Relaxed structures from a DFT study of interstitial H in amorphous In-Ga-Zn oxide (In:Ga:Zn = 1:1:2)

They can include metastable forms and reference structures, such as a clean host or a free molecule. Learned potentials proposed many of the starting structures, and made any amorphous part.

A periodic cell (Ga18HIn18O90Zn36, charge +1), relaxed in HSE06:
163
Lattice="12.7859 0 0 0 12.7859 0 0 0 12.7859" pbc="T T T"
O 12.274 4.55 0.009
O 5.967 6.302 0.015
O 11.027 7.546 0.019
Ga 12.682 8.406 0.146
In 4.836 10.219 0.189
Zn 11.097 11.423 0.298
Zn 7.483 7.519 0.405
O 2.89 5.553 0.461
O 12.688 10.23 0.473
In 11.505 2.205 0.608
Zn 8.491 3.126 0.601
O 4.879 12.271 0.572
O 6.835 9.572 0.728
O 9.635 10.2 0.75
In 10.476 5.524 0.867
O 6.642 2.603 0.964
O 7.913 12.527 1.013
In 0.964 5.471 1.192
O 1.502 12.682 1.246
O 11.162 0.261 1.365
Zn 6.314 0.672 1.546
O 0.767 7.55 1.481
O 3.067 10.302 1.503
Ga 8.076 10.794 1.522
Ga 1.297 10.881 1.456
O 10.121 3.463 1.583
In 4.395 6.485 1.576
O 8.921 6.997 1.617
Zn 10.095 8.57 1.634
H 6.251 8.4 1.922
O 0.273 2.502 1.998
O 11.833 5.603 2.43
O 6.12 7.601 2.481
Zn 4.104 11.9 2.478
O 4.752 4.741 2.64
Zn 6.284 3.584 2.863
In 1.468 1.079 2.994
O 1.623 4.7 3.034
Ga 10.959 0.346 3.141
Zn 12.41 7.278 3.138
O 3.227 2.184 3.179
Zn 12.481 3.859 3.227
Zn 8.084 6.299 3.198
O 3.219 7.334 3.18
O 11.132 8.687 3.244
O 0.963 10.283 3.181
O 5.566 0.223 3.279
O 7.955 4.434 3.267
O 7.973 10.266 3.304
Ga 3.313 3.962 3.43
In 2.988 9.345 3.442
Zn 9.603 3.473 3.492
O 4.979 10.173 3.498
O 9.549 1.414 3.637
Ga 12.108 10.055 3.949
O 10.78 11.424 3.922
O 2.841 12.506 3.937
O 12.456 0.862 4.124
Zn 2.089 6.204 4.284
In 6.3 8.727 4.268
Ga 4.325 1.198 4.475
O 5.591 2.691 4.544
O 11.139 3.894 4.597
Ga 9.119 10.836 4.583
Zn 6.08 11.606 4.689
O 7.992 7.386 4.813
O 0.323 6.674 4.925
O 3.14 4.727 5.178
Ga 8.895 1.149 5.293
Zn 11.561 5.486 5.531
O 2.924 9.668 5.505
O 8.241 12.259 5.487
O 12.521 9.617 5.691
Zn 3.021 11.603 5.697
O 5.125 7.495 5.806
O 6.762 10.018 5.815
O 4.861 12.541 5.842
Ga 12.183 1.118 5.894
O 8.104 2.664 5.931
O 3.361 1.798 6.016
Ga 6.324 3.133 6.131
Zn 9.353 8.107 6.141
O 9.684 10.018 6.142
Zn 4.493 5.641 6.196
Zn 7.029 6.537 6.266
O 10.396 1.383 6.462
In 0.343 7.898 6.624
Ga 3.769 8.536 6.644
O 6.291 4.89 6.681
O 10.954 7.141 6.656
O 0.552 2.24 6.79
O 12.702 12.456 6.845
In 2.515 3.434 6.854
Zn 9.534 3.398 6.898
In 11.623 10.774 7.111
O 10.96 4.523 7.238
O 2.342 7.488 7.152
Zn 8.46 11.33 7.293
Ga 6.553 9.277 7.472
In 4.329 0.715 7.625
O 7.736 7.813 7.59
O 2.644 11.94 7.64
O 1.036 4.716 7.663
O 5.748 2.391 7.762
O 3.782 4.924 7.923
Zn 1.295 0.681 7.957
O 4.81 9.181 8.027
In 12.384 3.364 8.274
O 10.204 11.571 8.362
In 9.99 0.847 8.513
O 0.298 9.942 8.503
O 7.947 0.3 8.562
O 2.805 1.99 8.585
In 11.016 6.14 8.559
O 7.351 10.443 8.619
In 2.152 6.07 8.716
O 0.055 7.174 8.72
O 9.134 2.797 8.789
Ga 1.726 11.052 9.019
Zn 5.268 4.77 9.11
O 11.768 1.562 9.217
In 7.142 2.113 9.238
O 5.145 12.434 9.267
Zn 7.809 7.209 9.437
Zn 4.545 10.504 9.444
Ga 6.947 11.918 9.734
O 9.455 6.197 9.84
Ga 12.551 8.708 9.774
O 1.074 12.582 9.803
O 11.54 4.373 9.935
O 6.2 6.249 9.945
O 10.781 9.012 10.058
O 2.8 10.103 10.115
Zn 10.104 10.835 10.204
Ga 3.107 2.6 10.262
O 3.193 6.709 10.364
O 1.885 3.984 10.49
Ga 12.373 0.475 10.593
O 7.305 3.679 10.608
In 9.556 3.86 10.599
O 4.584 3.698 10.738
O 8.391 11.531 10.941
O 5.741 10.696 11.042
O 6.66 1.017 11.071
Zn 0.148 3.795 11.209
Zn 5.055 7.187 11.184
Zn 9.926 7.688 11.212
Zn 2.618 8.472 11.166
O 11.156 12.107 11.244
O 8.01 8.082 11.305
O 0.699 8.315 11.28
Zn 4.896 0.072 11.433
O 3.353 1.298 11.521
Zn 3.201 5.065 11.489
Zn 7.13 5.363 11.557
Zn 7.513 9.91 11.578
O 0.146 1.759 11.834
Zn 5.964 2.783 11.906
O 9.623 2.095 11.974
Zn 8.503 0.427 12.061
O 8.921 4.918 12.335
O 4.144 8.383 12.385
Zn 1.823 0.922 12.511

A periodic cell (Ga18HIn18O90Zn36, charge -1), relaxed in r2SCAN:
163
Lattice="12.7859 0 0 0 12.7859 0 0 0 12.7859" pbc="T T T"
O 12.299 4.53 0.051
Ga 12.693 8.412 0.08
Zn 11.062 11.455 0.257
O 12.602 10.244 0.382
O 3.006 5.402 0.469
In 11.55 2.225 0.589
Zn 8.526 3.131 0.608
In 4.84 10.068 0.577
O 6.942 9.594 0.662
O 4.916 12.201 0.74
Zn 7.339 7.605 0.76
O 9.71 10.178 0.772
In 10.522 5.556 0.948
O 6.684 2.592 1.028
O 7.987 12.555 0.997
In 1.059 5.479 1.169
O 1.548 12.72 1.18
O 11.188 0.276 1.34
O 2.795 10.056 1.252
Ga 1.212 10.938 1.325
O 0.833 7.539 1.355
In 4.599 6.397 1.523
Ga 8.14 10.806 1.456
Zn 6.381 0.646 1.6
O 10.163 3.451 1.619
O 9.006 6.979 1.666
Zn 10.171 8.541 1.66
O 0.38 2.492 1.939
O 11.916 5.601 2.517
O 6.367 7.275 2.547
H 3.555 7.514 2.476
Zn 4.221 11.874 2.625
O 4.818 4.688 2.688
Zn 6.355 3.556 2.921
O 4.865 9.957 2.852
In 1.495 1.026 2.976
Ga 10.944 0.316 3.115
O 1.675 4.753 3.064
O 0.908 10.602 3.118
O 3.244 2.194 3.195
Zn 12.557 3.834 3.154
Zn 8.005 6.269 3.214
Zn 12.629 7.28 3.22
O 11.254 8.647 3.227
O 7.958 10.304 3.25
In 2.764 9.215 3.253
O 5.696 0.22 3.388
Ga 3.336 3.979 3.444
O 8.032 4.377 3.374
Zn 9.64 3.368 3.5
O 9.475 1.323 3.623
In 6.332 8.809 3.924
Ga 12.144 10.088 3.894
O 10.734 11.399 3.864
O 2.938 12.542 3.946
O 12.464 0.785 4.086
O 1.51 7.86 4.152
Ga 4.328 1.234 4.512
O 5.581 2.714 4.598
O 11.289 3.358 4.57
Zn 1.855 6.054 4.602
Ga 9.103 10.833 4.552
O 8.079 7.456 4.804
Zn 6.298 11.833 4.893
O 3.139 4.721 5.214
O 0.004 6.232 5.247
Ga 8.869 1.174 5.319
O 3.278 9.791 5.256
O 8.215 12.267 5.513
Zn 11.645 4.885 5.571
O 12.575 9.716 5.646
O 6.599 10.011 5.612
O 5.076 7.471 5.691
Zn 3.073 11.619 5.692
Ga 12.096 1.264 5.809
O 4.896 12.628 5.895
O 3.325 1.831 6.038
O 8.04 2.66 5.987
Zn 6.976 6.615 6.122
O 9.633 10.072 6.131
Ga 6.28 3.195 6.19
Zn 4.473 5.697 6.233
Zn 9.332 8.12 6.164
O 10.325 1.425 6.498
In 0.265 7.876 6.466
Ga 3.748 8.569 6.495
O 6.303 4.961 6.696
O 0.492 2.328 6.757
O 12.557 12.579 6.833
In 2.495 3.463 6.92
Zn 9.391 3.412 7.038
O 10.926 7.596 7.026
O 2.305 7.559 7.059
In 11.614 10.783 7.083
O 10.833 4.562 7.283
Ga 6.474 9.319 7.321
Zn 8.509 11.32 7.334
O 7.647 7.865 7.527
O 2.576 11.983 7.572
In 4.277 0.767 7.668
O 1.03 4.732 7.743
Zn 1.2 0.697 7.898
O 5.698 2.531 7.865
O 3.761 4.975 7.934
O 4.748 9.226 7.933
In 12.361 3.401 8.327
O 10.204 11.543 8.4
O 0.268 10.006 8.503
O 7.263 10.472 8.51
O 7.93 0.316 8.576
In 9.994 0.823 8.555
O 2.737 1.999 8.616
In 11.019 6.252 8.602
In 2.14 6.202 8.701
O 0.138 7.165 8.774
O 9.122 2.778 8.868
Ga 1.727 11.072 8.988
Zn 5.302 4.714 9.05
O 11.764 1.596 9.236
O 5.138 12.471 9.213
In 7.109 2.11 9.331
Zn 7.793 7.264 9.353
Zn 4.56 10.511 9.432
Ga 12.58 8.726 9.749
Ga 6.913 11.901 9.722
O 9.398 6.161 9.848
O 1.081 12.61 9.777
O 6.235 6.196 9.876
O 11.564 4.437 9.973
O 2.808 10.11 10.05
O 10.81 8.989 10.135
Zn 10.104 10.783 10.24
Ga 3.148 2.571 10.297
O 3.228 6.746 10.364
Ga 12.391 0.489 10.593
In 9.583 3.897 10.633
O 1.933 3.952 10.555
O 4.634 3.668 10.717
O 7.346 3.678 10.71
O 8.391 11.494 10.917
O 5.736 10.827 11.026
Zn 5.155 7.203 11.095
O 6.661 1.007 11.151
Zn 0.191 3.846 11.227
O 7.947 8.071 11.206
O 0.77 8.376 11.246
Zn 2.685 8.542 11.216
O 11.102 12.174 11.213
Zn 9.844 7.693 11.266
Zn 3.272 5.101 11.444
O 3.448 1.246 11.535
Zn 7.276 5.478 11.517
Zn 7.409 9.869 11.523
Zn 4.953 12.723 11.58
O 0.185 1.779 11.81
Zn 8.536 0.421 12.018
O 9.658 2.096 11.992
Zn 5.985 2.814 11.968
O 4.304 8.434 12.241
O 8.981 4.918 12.396
Zn 1.87 0.981 12.479
O 6.04 6.29 12.747
O 11.05 7.522 12.773

A periodic cell (Ga18HIn18O90Zn36, charge -1), relaxed in HSE06:
163
Lattice="12.7859 0 0 0 12.7859 0 0 0 12.7859" pbc="T T T"
O 12.328 4.566 0.057
Ga 12.699 8.416 0.06
Zn 11.081 11.444 0.263
O 12.627 10.24 0.399
O 3.019 5.407 0.48
In 11.537 2.195 0.602
Zn 8.531 3.143 0.604
In 4.84 10.037 0.635
O 6.942 9.599 0.662
O 4.926 12.161 0.74
Zn 7.342 7.607 0.766
O 9.716 10.178 0.779
In 10.545 5.561 0.929
O 6.689 2.582 1.031
O 7.984 12.546 0.996
In 1.078 5.495 1.168
O 1.546 12.718 1.203
O 0.846 7.541 1.32
O 2.813 10.096 1.329
O 11.19 0.262 1.36
Ga 1.211 10.939 1.366
In 4.616 6.366 1.544
Ga 8.149 10.803 1.452
Zn 6.379 0.631 1.603
O 10.182 3.457 1.599
O 9.019 6.971 1.65
Zn 10.181 8.534 1.654
O 0.354 2.478 1.947
H 3.596 7.547 2.414
O 11.919 5.628 2.503
O 6.379 7.274 2.552
Zn 4.198 11.873 2.619
O 4.805 4.674 2.705
Zn 6.349 3.544 2.928
O 4.88 9.947 2.88
In 1.487 1.036 2.982
Ga 10.959 0.315 3.133
Zn 12.534 3.852 3.13
O 1.67 4.75 3.052
O 0.896 10.599 3.148
O 3.227 2.194 3.209
Zn 8.024 6.271 3.209
Zn 12.654 7.304 3.184
O 11.266 8.652 3.219
O 7.978 10.306 3.247
O 8.027 4.377 3.339
In 2.774 9.221 3.285
O 5.676 0.21 3.381
Zn 9.631 3.368 3.476
Ga 3.317 3.974 3.452
O 9.492 1.321 3.628
In 6.366 8.814 3.909
Ga 12.137 10.08 3.915
O 10.743 11.406 3.892
O 2.924 12.552 3.949
O 12.466 0.81 4.103
O 1.538 7.836 4.108
Ga 4.319 1.231 4.514
O 5.593 2.686 4.601
O 11.26 3.423 4.552
Zn 1.84 6.036 4.604
Ga 9.106 10.841 4.557
O 8.08 7.459 4.801
Zn 6.291 11.836 4.892
O 3.122 4.705 5.221
Ga 8.887 1.177 5.318
O 0.023 6.235 5.279
O 3.257 9.791 5.273
O 8.22 12.275 5.505
Zn 11.595 4.938 5.565
O 6.601 10.007 5.598
O 5.052 7.462 5.695
O 12.546 9.684 5.665
Zn 3.067 11.625 5.694
Ga 12.115 1.244 5.835
O 4.885 12.633 5.886
O 3.331 1.844 6.049
O 8.062 2.663 5.973
Zn 6.95 6.638 6.113
O 9.639 10.077 6.131
Ga 6.3 3.186 6.181
Zn 4.481 5.671 6.214
Zn 9.317 8.13 6.18
O 10.341 1.414 6.499
In 0.236 7.861 6.495
Ga 3.742 8.564 6.497
O 6.308 4.955 6.635
O 0.492 2.325 6.779
O 12.587 12.562 6.829
In 2.507 3.464 6.944
Zn 9.394 3.411 7.05
O 10.904 7.535 7.013
O 2.283 7.581 7.071
In 11.623 10.794 7.084
O 10.843 4.554 7.295
Ga 6.471 9.329 7.308
Zn 8.523 11.33 7.327
O 7.631 7.871 7.525
O 2.58 11.991 7.575
In 4.293 0.781 7.653
O 1.058 4.703 7.806
Zn 1.228 0.708 7.903
O 5.729 2.523 7.854
O 3.766 4.987 7.933
O 4.752 9.232 7.917
In 12.355 3.401 8.33
O 10.217 11.566 8.384
O 0.256 10.012 8.504
O 7.267 10.486 8.479
O 7.944 0.33 8.589
In 9.988 0.837 8.55
O 2.769 2 8.623
In 11.011 6.236 8.611
In 2.148 6.219 8.684
O 0.119 7.162 8.768
O 9.112 2.781 8.873
Ga 1.711 11.084 8.975
Zn 5.267 4.723 9.096
O 11.749 1.598 9.238
O 5.156 12.485 9.168
In 7.104 2.108 9.338
Zn 7.786 7.258 9.351
Zn 4.553 10.541 9.397
Ga 12.567 8.727 9.738
Ga 6.916 11.898 9.702
O 9.398 6.163 9.843
O 1.066 12.617 9.768
O 6.228 6.196 9.89
O 11.549 4.414 9.978
O 2.806 10.127 10.014
O 10.803 8.994 10.115
Zn 10.104 10.796 10.224
Ga 3.153 2.54 10.317
O 3.209 6.728 10.366
Ga 12.379 0.488 10.586
O 1.928 3.889 10.615
In 9.575 3.882 10.639
O 4.626 3.651 10.728
O 7.346 3.672 10.717
O 8.391 11.494 10.904
O 5.753 10.854 10.972
O 6.648 1.01 11.145
Zn 5.147 7.207 11.114
Zn 0.169 3.826 11.241
O 7.942 8.081 11.197
O 0.765 8.401 11.226
Zn 2.684 8.56 11.17
O 11.123 12.152 11.217
Zn 9.839 7.706 11.255
O 3.439 1.209 11.543
Zn 3.238 5.082 11.453
Zn 7.278 5.482 11.519
Zn 7.385 9.877 11.517
Zn 4.957 12.695 11.588
O 0.158 1.757 11.827
Zn 8.508 0.414 12.013
O 9.653 2.089 11.991
Zn 5.988 2.8 11.972
O 4.307 8.505 12.188
O 8.996 4.92 12.385
Zn 1.854 0.974 12.491
O 6.032 6.303 12.751
O 11.056 7.532 12.759

A periodic cell (Ga18HIn18O90Zn36, charge -1), relaxed in r2SCAN:
163
Lattice="12.7859 0 0 0 12.7859 0 0 0 12.7859" pbc="T T T"
O 12.24 4.498 0.038
O 5.817 6.406 0.005
O 10.935 7.495 0.029
Ga 12.549 8.41 0.196
In 4.875 10.346 0.202
Zn 11.057 11.44 0.305
In 11.527 2.263 0.59
Zn 8.497 3.104 0.647
O 2.921 5.617 0.575
O 4.918 12.397 0.567
O 6.822 9.684 0.691
O 9.57 10.182 0.66
O 12.446 10.164 0.725
Zn 7.185 7.669 0.772
In 10.408 5.541 0.929
O 6.653 2.671 1.075
O 7.962 12.596 1.085
In 0.957 5.455 1.218
Ga 1.458 10.701 1.157
O 1.521 12.571 1.244
O 11.119 0.309 1.328
O 0.723 7.533 1.472
Ga 8.081 10.842 1.512
Zn 6.318 0.723 1.567
O 10.109 3.471 1.639
Zn 10.013 8.583 1.645
O 8.87 6.999 1.65
O 3.32 10.289 1.653
In 4.478 6.408 1.787
O 0.335 2.469 1.982
O 11.838 5.561 2.464
O 6.248 7.326 2.593
Zn 4.186 11.865 2.575
O 4.755 4.601 2.712
In 1.484 0.963 2.985
Zn 6.331 3.519 2.964
O 1.084 10.234 3.032
Ga 10.956 0.36 3.111
O 1.629 4.688 3.091
O 3.211 2.13 3.245
Zn 12.542 3.803 3.25
Zn 7.925 6.25 3.188
Zn 12.388 7.254 3.162
O 11.122 8.681 3.219
O 5.604 0.227 3.327
O 3.23 7.339 3.284
O 8.053 10.194 3.258
O 7.978 4.388 3.425
Ga 3.29 3.906 3.518
Zn 9.662 3.498 3.561
In 3.023 9.374 3.56
O 9.562 1.433 3.663
O 5.033 10.217 3.686
Ga 12.212 10.046 3.782
O 10.83 11.411 3.848
O 2.891 12.473 4.022
O 12.452 0.869 4.109
In 6.414 8.722 4.128
Zn 2.094 6.202 4.352
Ga 4.34 1.181 4.542
Ga 9.186 10.803 4.535
O 5.6 2.664 4.624
O 11.237 3.845 4.644
O 8.082 7.384 4.821
Zn 6.121 11.593 4.804
O 0.323 6.678 4.948
O 3.154 4.732 5.244
Ga 8.902 1.143 5.316
O 8.274 12.225 5.442
Zn 11.599 5.47 5.568
O 12.59 9.64 5.563
O 2.924 9.675 5.644
O 5.154 7.489 5.849
O 6.85 9.964 5.796
Zn 3.084 11.609 5.769
Ga 12.181 1.15 5.882
O 4.929 12.582 5.939
O 8.077 2.617 6.008
O 3.373 1.825 6.077
Zn 9.399 8.08 6.119
O 9.732 10.003 6.108
Ga 6.317 3.166 6.201
Zn 7.059 6.548 6.213
Zn 4.486 5.679 6.304
O 10.4 1.378 6.484
In 0.38 7.958 6.642
O 6.314 4.931 6.703
O 11.004 7.163 6.675
Ga 3.805 8.497 6.723
O 0.546 2.273 6.784
O 12.736 12.473 6.81
In 2.509 3.471 6.921
Zn 9.454 3.399 6.999
In 11.623 10.787 6.982
O 2.366 7.423 7.163
O 10.888 4.535 7.254
Zn 8.493 11.31 7.256
Ga 6.6 9.213 7.437
O 7.809 7.776 7.59
O 2.663 12.035 7.637
In 4.321 0.795 7.706
O 1 4.751 7.699
O 5.708 2.582 7.88
Zn 1.262 0.718 7.985
O 3.79 4.932 8.022
O 4.902 9.065 8.111
In 12.347 3.376 8.279
O 10.233 11.552 8.329
O 0.23 9.905 8.389
O 7.959 0.269 8.532
In 9.991 0.828 8.553
In 10.993 6.17 8.591
O 7.392 10.41 8.571
O 2.733 2.042 8.655
O 0.054 7.177 8.748
In 2.133 6.076 8.82
O 9.092 2.751 8.854
Ga 1.718 11.017 8.882
Zn 5.393 4.619 9.11
O 11.814 1.532 9.201
O 5.368 0.152 9.392
In 7.053 1.997 9.362
Zn 7.761 7.224 9.446
Ga 12.484 8.732 9.745
O 2.678 9.798 9.738
Ga 6.921 11.838 9.666
O 1.07 12.494 9.778
O 6.153 6.247 9.92
O 9.407 6.169 9.87
Zn 4.56 9.859 9.858
O 11.508 4.379 9.95
O 10.697 8.99 10.033
Zn 10.085 10.833 10.178
Ga 3.073 2.656 10.336
O 7.215 3.802 10.536
O 3.058 6.767 10.516
Ga 12.407 0.445 10.597
In 9.47 3.913 10.605
O 1.875 4.072 10.551
O 4.55 3.737 10.849
O 5.806 10.844 10.939
O 8.395 11.572 10.925
Zn 4.966 7.171 11.102
Zn 0.125 3.812 11.204
O 11.156 12.093 11.23
Zn 9.823 7.706 11.256
O 7.919 8.066 11.305
O 0.522 8.314 11.306
Zn 2.406 8.628 11.302
Zn 4.976 0.235 11.443
O 6.76 1.201 11.352
O 3.312 1.31 11.542
Zn 3.228 5.114 11.598
Zn 7.128 5.53 11.604
Zn 7.592 9.919 11.598
O 0.182 1.746 11.816
O 4.274 8.801 11.787
O 9.647 2.14 11.996
Zn 5.999 2.95 12
Zn 8.521 0.458 12.094
O 8.836 4.905 12.393
H 1.961 10.25 12.409
Zn 1.83 0.868 12.558

A periodic cell (Ga18HIn18O90Zn36, charge -1), relaxed in HSE06:
163
Lattice="12.7859 0 0 0 12.7859 0 0 0 12.7859" pbc="T T T"
O 5.827 6.399 0.012
O 10.941 7.497 0.021
O 12.267 4.511 0.056
Ga 12.555 8.408 0.176
In 4.862 10.324 0.208
Zn 11.067 11.431 0.315
In 11.518 2.239 0.609
Zn 8.504 3.119 0.645
O 2.931 5.629 0.57
O 4.917 12.36 0.582
O 6.818 9.685 0.683
O 9.576 10.18 0.677
O 12.463 10.155 0.718
Zn 7.184 7.667 0.781
In 10.427 5.544 0.918
O 6.66 2.657 1.074
O 7.959 12.583 1.083
In 0.971 5.471 1.21
Ga 1.461 10.695 1.171
O 1.546 12.565 1.266
O 11.125 0.297 1.35
O 0.724 7.53 1.451
Ga 8.084 10.835 1.507
Zn 6.318 0.704 1.571
O 10.126 3.476 1.628
O 8.877 6.998 1.643
Zn 10.027 8.577 1.649
O 3.32 10.262 1.655
In 4.481 6.393 1.794
O 0.307 2.444 2.006
O 11.836 5.577 2.452
O 6.238 7.331 2.594
Zn 4.164 11.873 2.566
O 4.737 4.594 2.718
In 1.479 0.962 2.993
Zn 6.322 3.516 2.964
O 1.087 10.214 3.043
Ga 10.974 0.356 3.131
O 1.623 4.691 3.07
Zn 12.396 7.262 3.146
Zn 12.522 3.821 3.229
Zn 7.931 6.258 3.186
O 11.139 8.689 3.22
O 5.589 0.226 3.33
O 3.192 2.132 3.264
O 3.222 7.333 3.269
O 8.06 10.212 3.261
O 7.974 4.391 3.385
Zn 9.651 3.493 3.546
Ga 3.271 3.904 3.518
In 3.036 9.359 3.554
O 9.582 1.427 3.674
O 5.035 10.203 3.668
Ga 12.219 10.047 3.801
O 10.84 11.409 3.864
O 2.885 12.483 4.024
O 12.466 0.856 4.134
In 6.434 8.74 4.105
Zn 2.083 6.197 4.34
Ga 4.336 1.184 4.546
Ga 9.19 10.817 4.543
O 5.609 2.649 4.628
O 11.217 3.866 4.629
O 8.072 7.399 4.813
Zn 6.091 11.591 4.792
O 0.317 6.681 4.947
O 3.124 4.724 5.241
Ga 8.918 1.151 5.323
O 8.298 12.237 5.454
Zn 11.574 5.478 5.56
O 12.58 9.639 5.587
O 2.943 9.681 5.622
O 5.129 7.487 5.843
O 6.84 9.969 5.778
Zn 3.076 11.613 5.771
Ga 12.191 1.154 5.9
O 4.917 12.588 5.937
O 8.094 2.628 6.001
O 3.388 1.844 6.091
Zn 9.384 8.092 6.126
O 9.737 10.011 6.112
Ga 6.333 3.167 6.194
Zn 7.022 6.589 6.209
Zn 4.487 5.661 6.268
O 10.41 1.391 6.494
O 6.311 4.938 6.632
In 0.352 7.946 6.633
O 10.983 7.148 6.673
Ga 3.799 8.504 6.713
O 0.546 2.278 6.808
O 12.727 12.477 6.827
In 2.519 3.473 6.941
Zn 9.467 3.398 7.016
In 11.626 10.795 6.997
O 2.342 7.458 7.164
O 10.912 4.53 7.267
Zn 8.506 11.325 7.262
Ga 6.588 9.241 7.424
O 7.784 7.798 7.585
O 2.658 12.041 7.642
In 4.33 0.803 7.699
O 1.027 4.731 7.754
O 5.735 2.609 7.887
Zn 1.277 0.725 7.992
O 3.79 4.948 8.004
O 4.895 9.079 8.094
In 12.353 3.379 8.297
O 10.238 11.572 8.327
O 0.217 9.927 8.409
In 9.997 0.842 8.55
O 7.98 0.292 8.554
In 10.995 6.16 8.589
O 7.37 10.441 8.55
O 2.76 2.041 8.659
O 0.035 7.188 8.727
In 2.154 6.105 8.791
O 9.094 2.759 8.863
Ga 1.704 11.034 8.888
Zn 5.362 4.605 9.118
O 11.8 1.546 9.221
O 5.382 0.165 9.358
In 7.058 2.005 9.367
Zn 7.757 7.21 9.432
Ga 12.477 8.735 9.74
O 2.673 9.826 9.74
Ga 6.926 11.86 9.661
Zn 4.554 9.879 9.842
O 1.059 12.511 9.78
O 6.158 6.218 9.92
O 9.414 6.171 9.851
O 11.506 4.37 9.962
O 10.7 8.998 10.04
Zn 10.088 10.843 10.175
Ga 3.082 2.621 10.352
O 3.059 6.742 10.505
Ga 12.394 0.446 10.602
O 7.24 3.772 10.58
In 9.48 3.896 10.617
O 1.875 4.005 10.604
O 4.552 3.713 10.848
O 5.783 10.885 10.933
O 8.386 11.56 10.918
Zn 4.97 7.147 11.115
Zn 0.113 3.792 11.225
Zn 9.816 7.71 11.248
O 11.161 12.086 11.239
O 6.75 1.176 11.335
O 7.912 8.073 11.277
O 0.529 8.318 11.291
Zn 2.417 8.624 11.275
Zn 4.979 0.19 11.438
O 3.319 1.27 11.546
Zn 3.204 5.088 11.595
Zn 7.143 5.525 11.6
Zn 7.554 9.918 11.581
O 4.295 8.81 11.747
O 0.164 1.722 11.843
O 9.649 2.133 12.004
Zn 6 2.92 12.004
Zn 8.504 0.449 12.092
O 8.869 4.913 12.384
H 1.977 10.277 12.411
Zn 1.823 0.852 12.562
